Relaxed point defects in Sc2In4O9 (P-3c1)

Each is one defect in a periodic cell, named by the atoms that it adds and removes. Nearby atoms may have rearranged, and its site needn't be the most stable one. Unless it was free, the lattice is the bulk crystal's, which may come from another functional.

One interstitial Ag atom (AgIn32O72Sc16, charge +1), relaxed in r2SCAN:
121
Lattice="10.8826 0 0 5.4413 9.4246 0 0 0 14.5235" pbc="T T T"
Ag 10.9 9.408 0.008
In 5.431 3.198 0.341
In 10.876 3.16 0.347
In 8.12 7.851 0.339
In 13.638 7.851 0.341
O 8.979 0.196 1.223
O 1.062 1.546 1.222
O 3.505 3.004 1.224
O 8.941 3.04 1.222
O 6.301 4.92 1.216
O 11.736 4.893 1.225
O 3.804 6.236 1.217
O 9.253 6.282 1.225
O 6.195 7.745 1.215
O 3.526 0.146 1.32
O 6.49 1.61 1.326
O 11.735 7.723 1.339
Sc 10.864 0.013 2.111
Sc 8.151 4.74 2.111
Sc 13.603 4.726 2.114
Sc 5.427 0.024 2.471
In 2.676 1.597 2.789
In 8.173 1.615 2.79
In 5.431 6.302 2.773
In 10.884 6.271 2.792
O 1.563 0.006 3.642
O 10.092 1.389 3.632
O 7.354 3.375 3.645
O 12.798 3.371 3.634
O 4.298 4.72 3.629
O 9.727 4.722 3.633
O 7.368 6.111 3.626
O 12.818 6.1 3.646
O 15.51 8.076 3.626
O 7.029 0.082 3.765
O 4.577 1.375 3.765
O 10.125 8.031 3.762
In 5.435 3.17 4.527
In 10.872 3.161 4.508
In 8.142 7.873 4.524
In 13.598 7.867 4.525
Sc 10.87 0.015 5.168
Sc 8.149 4.737 5.168
Sc 13.599 4.733 5.169
Sc 5.431 0.019 5.346
O 11.651 1.721 6.04
O 9.234 3.207 6.039
O 11.731 4.556 6.04
O 6.502 7.911 6.049
O 6.223 1.739 6.089
O 3.793 3.217 6.057
O 6.288 4.571 6.051
O 8.922 6.429 6.055
O 14.384 6.427 6.051
O 11.964 7.898 6.089
O 8.987 9.271 6.087
O 14.459 9.266 6.055
In 2.695 1.61 6.912
In 8.178 1.595 6.913
In 5.43 6.304 6.926
In 10.861 6.278 6.915
In 5.441 3.185 7.618
In 10.871 3.161 7.603
In 8.126 7.871 7.616
In 13.609 7.854 7.616
O 7.316 0.194 8.441
O 4.338 1.565 8.439
O 10.08 7.725 8.44
O 1.844 0.199 8.474
O 9.801 1.553 8.478
O 1.918 3.037 8.479
O 7.381 3.037 8.474
O 4.573 4.907 8.491
O 10.017 4.893 8.479
O 12.511 6.25 8.474
O 7.068 6.257 8.488
O 4.653 7.744 8.488
Sc 5.429 0.019 9.188
Sc 10.875 0.025 9.361
Sc 8.157 4.729 9.359
Sc 13.586 4.733 9.361
In 2.705 1.597 10.004
In 8.161 1.592 10.004
In 5.432 6.305 10.022
In 10.868 6.299 10.006
O 6.174 1.438 10.761
O 11.724 8.093 10.767
O 9.276 9.384 10.763
O 9.301 0.033 10.883
O 11.676 1.389 10.902
O 3.487 3.362 10.886
O 8.936 3.352 10.901
O 6.577 4.742 10.895
O 12.007 4.746 10.904
O 8.949 6.089 10.884
O 14.39 6.092 10.898
O 6.213 8.075 10.897
In 5.421 3.195 11.74
In 8.134 7.85 11.739
In 13.626 7.87 11.738
In 10.874 3.162 11.756
Sc 5.431 0.031 12.066
Sc 10.882 0.027 12.417
Sc 8.155 4.722 12.416
Sc 13.584 4.737 12.418
O 4.592 1.724 13.208
O 9.813 7.847 13.203
O 12.786 9.332 13.189
O 10.113 1.718 13.314
O 7.054 3.182 13.304
O 12.508 3.219 13.312
O 10.005 4.54 13.312
O 4.57 4.564 13.307
O 7.365 6.422 13.306
O 12.801 6.461 13.308
O 15.244 7.914 13.305
O 7.325 9.266 13.304
In 2.68 1.605 14.189
In 8.188 1.614 14.188
In 5.434 6.3 14.181
In 10.875 6.256 14.189

One interstitial Ag atom (AgIn32O72Sc16, charge +3, atomic moments summing to 1.8 μB), loosely relaxed in r2SCAN:
121
Lattice="10.8826 0 0 5.4413 9.4246 0 0 0 14.5235" pbc="T T T"
In 10.878 3.218 0.349
In 8.233 7.822 0.347
In 5.443 3.143 0.371
In 13.541 7.811 0.35
O 9.099 0.106 1.223
O 3.534 0.185 1.215
O 0.987 1.493 1.222
O 6.545 1.518 1.224
O 3.485 3 1.222
O 8.959 2.967 1.216
O 6.3 4.91 1.223
O 11.761 4.917 1.195
O 9.261 6.208 1.194
O 3.836 6.275 1.216
O 11.628 7.727 1.195
O 6.243 7.825 1.222
Sc 8.178 4.708 2.112
Sc 13.602 4.726 2.113
Sc 10.874 9.416 2.112
Sc -0.001 -0.001 2.55
In 2.767 1.583 2.798
In 8.131 1.604 2.799
In 5.43 6.236 2.799
In 10.885 6.284 2.771
O 4.686 1.367 3.616
O 12.776 3.33 3.593
O 7.357 3.375 3.617
O 4.283 4.682 3.617
O 9.74 4.704 3.611
O 7.38 6.121 3.595
O 12.824 6.084 3.611
O 10.088 8.063 3.611
O 12.495 9.399 3.595
O 1.609 0.068 3.763
O 10.02 1.36 3.764
O 4.698 7.996 3.762
In 5.442 3.141 4.511
In 10.878 3.163 4.533
In 8.184 7.849 4.535
In 13.591 7.84 4.533
Sc 8.165 4.72 5.167
Sc 13.599 4.711 5.168
Sc 10.89 9.42 5.167
Sc 0.002 0.002 5.389
O 6.224 1.702 6.029
O 3.805 3.185 6.03
O 9.24 3.205 6.049
O 6.299 4.54 6.028
O 11.74 4.552 6.04
O 8.956 6.408 6.041
O 14.373 6.398 6.048
O 11.956 7.891 6.041
O 9.041 9.248 6.048
O 11.676 1.724 6.087
O 6.539 7.88 6.089
O 14.438 9.248 6.088
In 2.754 1.577 6.905
In 8.144 1.596 6.904
In 5.432 6.253 6.905
In 10.884 6.283 6.922
In 5.444 3.143 7.599
In 10.896 3.172 7.615
In 8.184 7.83 7.615
In 13.574 7.849 7.615
O 1.889 0.177 8.432
O 9.789 1.546 8.431
O 4.653 7.702 8.432
O 7.287 0.178 8.472
O 4.372 1.535 8.48
O 1.955 3.027 8.472
O 7.372 3.017 8.479
O 4.587 4.873 8.481
O 10.029 4.886 8.492
O 7.089 6.22 8.472
O 12.524 6.24 8.491
O 10.103 7.724 8.492
Sc 5.443 9.424 9.13
Sc 5.438 0.005 9.354
Sc 2.729 4.715 9.353
Sc 8.163 4.706 9.354
In 2.737 1.586 9.986
In 8.144 1.577 9.986
In 5.45 6.262 9.987
In 10.886 6.284 10.009
O 11.629 1.429 10.758
O 6.308 8.066 10.756
O 14.719 9.357 10.757
O 3.832 0.027 10.925
O 6.24 1.362 10.91
O 3.504 3.342 10.909
O 8.947 3.304 10.925
O 6.588 4.721 10.91
O 12.045 4.744 10.903
O 3.552 6.095 10.927
O 8.971 6.051 10.903
O 11.641 8.058 10.904
In 5.444 3.142 11.75
In 10.898 3.19 11.721
In 8.198 7.822 11.721
In 13.562 7.843 11.722
Sc 0.004 0.002 11.969
Sc 5.454 0.009 12.408
Sc 2.727 4.7 12.407
Sc 8.15 4.718 12.408
O 10.085 1.601 13.298
O 4.699 1.699 13.326
O 7.067 3.218 13.326
O 12.491 3.151 13.304
O 4.566 4.509 13.325
O 10.028 4.516 13.297
O 12.843 6.426 13.298
O 7.368 6.459 13.304
O 9.783 7.907 13.297
O 15.341 7.932 13.298
O 12.794 9.241 13.305
O 7.228 9.319 13.297
In 10.885 6.282 14.149
In 2.786 1.615 14.17
In 8.095 1.603 14.172
In 5.45 6.207 14.172
Ag 0.002 0.001 14.522

One interstitial Ag atom (AgIn32O72Sc16, charge +2, atomic moments summing to 0.9 μB), loosely relaxed in r2SCAN:
121
Lattice="10.8826 0 0 5.4413 9.4246 0 0 0 14.5235" pbc="T T T"
Ag 16.302 9.409 0
In 8.22 7.834 0.328
In 13.553 7.817 0.324
In 5.444 3.15 0.356
In 10.893 3.195 0.377
O 3.543 0.177 1.225
O 6.526 1.533 1.228
O 3.514 3.028 1.227
O 8.956 2.979 1.224
O 6.3 4.925 1.204
O 11.758 4.919 1.211
O 9.25 6.222 1.201
O 3.831 6.275 1.207
O 11.636 7.734 1.197
O 6.235 7.835 1.213
O 9.033 0.118 1.272
O 1.07 1.59 1.324
Sc 8.169 4.717 2.106
Sc 13.608 4.733 2.114
Sc 10.873 9.421 2.11
Sc 10.902 0.065 2.508
In 2.764 1.612 2.801
In 8.127 1.597 2.793
In 5.433 6.275 2.772
In 10.888 6.295 2.766
O 4.68 1.378 3.627
O 7.36 3.377 3.617
O 12.801 3.366 3.632
O 4.297 4.715 3.623
O 9.74 4.718 3.614
O 7.376 6.125 3.598
O 12.827 6.101 3.616
O 10.089 8.068 3.621
O 12.477 9.413 3.619
O 4.705 8.033 3.744
O 1.61 0.078 3.77
O 10.023 1.38 3.771
In 5.442 3.155 4.503
In 10.887 3.179 4.53
In 8.18 7.856 4.529
In 13.601 7.857 4.521
Sc 5.448 0.003 5.168
Sc 8.165 4.722 5.161
Sc 13.605 4.727 5.168
Sc 0.005 0.002 5.365
O 6.227 1.71 6.031
O 3.806 3.192 6.032
O 6.304 4.539 6.032
O 11.745 4.561 6.048
O 8.954 6.412 6.039
O 14.383 6.416 6.045
O 11.958 7.896 6.043
O 11.674 1.728 6.084
O 9.242 3.212 6.05
O 6.538 7.882 6.091
O 9.039 9.249 6.054
O 14.443 9.257 6.088
In 2.751 1.579 6.905
In 8.146 1.601 6.906
In 5.437 6.253 6.905
In 10.882 6.29 6.922
In 5.445 3.138 7.599
In 10.895 3.173 7.615
In 8.182 7.829 7.617
In 13.576 7.847 7.61
O 1.884 0.174 8.432
O 9.791 1.546 8.431
O 4.653 7.699 8.434
O 7.292 0.176 8.469
O 4.371 1.529 8.477
O 1.95 3.012 8.47
O 7.373 3.014 8.484
O 4.585 4.869 8.47
O 10.026 4.886 8.489
O 7.087 6.216 8.472
O 12.522 6.235 8.485
O 10.101 7.718 8.492
Sc 16.321 9.423 9.156
Sc 2.724 4.702 9.35
Sc 8.164 4.704 9.358
Sc 10.884 9.423 9.356
In 2.731 1.571 9.997
In 8.149 1.568 9.996
In 5.441 6.252 9.993
In 10.888 6.274 10.017
O 6.314 8.051 10.744
O 11.627 1.401 10.777
O 14.727 9.357 10.754
O 3.85 0.013 10.904
O 6.239 1.357 10.904
O 3.503 3.327 10.899
O 8.951 3.301 10.922
O 6.585 4.709 10.907
O 12.031 4.713 10.893
O 8.971 6.046 10.904
O 3.525 6.062 10.884
O 11.655 8.05 10.894
In 10.893 3.159 11.746
In 8.206 7.825 11.728
In 13.575 7.821 11.722
In 5.438 3.128 11.755
Sc 5.451 9.373 12.012
Sc 5.454 0.003 12.412
Sc 2.717 4.691 12.404
Sc 8.156 4.707 12.414
O 15.268 7.82 13.179
O 10.091 1.587 13.319
O 4.683 1.685 13.325
O 7.073 3.203 13.32
O 12.495 3.15 13.308
O 4.564 4.499 13.307
O 10.023 4.497 13.314
O 7.371 6.442 13.297
O 12.808 6.398 13.292
O 9.799 7.892 13.293
O 12.787 9.245 13.3
O 7.279 9.3 13.259
In 5.433 6.22 14.135
In 2.764 1.603 14.199
In 8.102 1.592 14.191
In 10.876 6.27 14.162
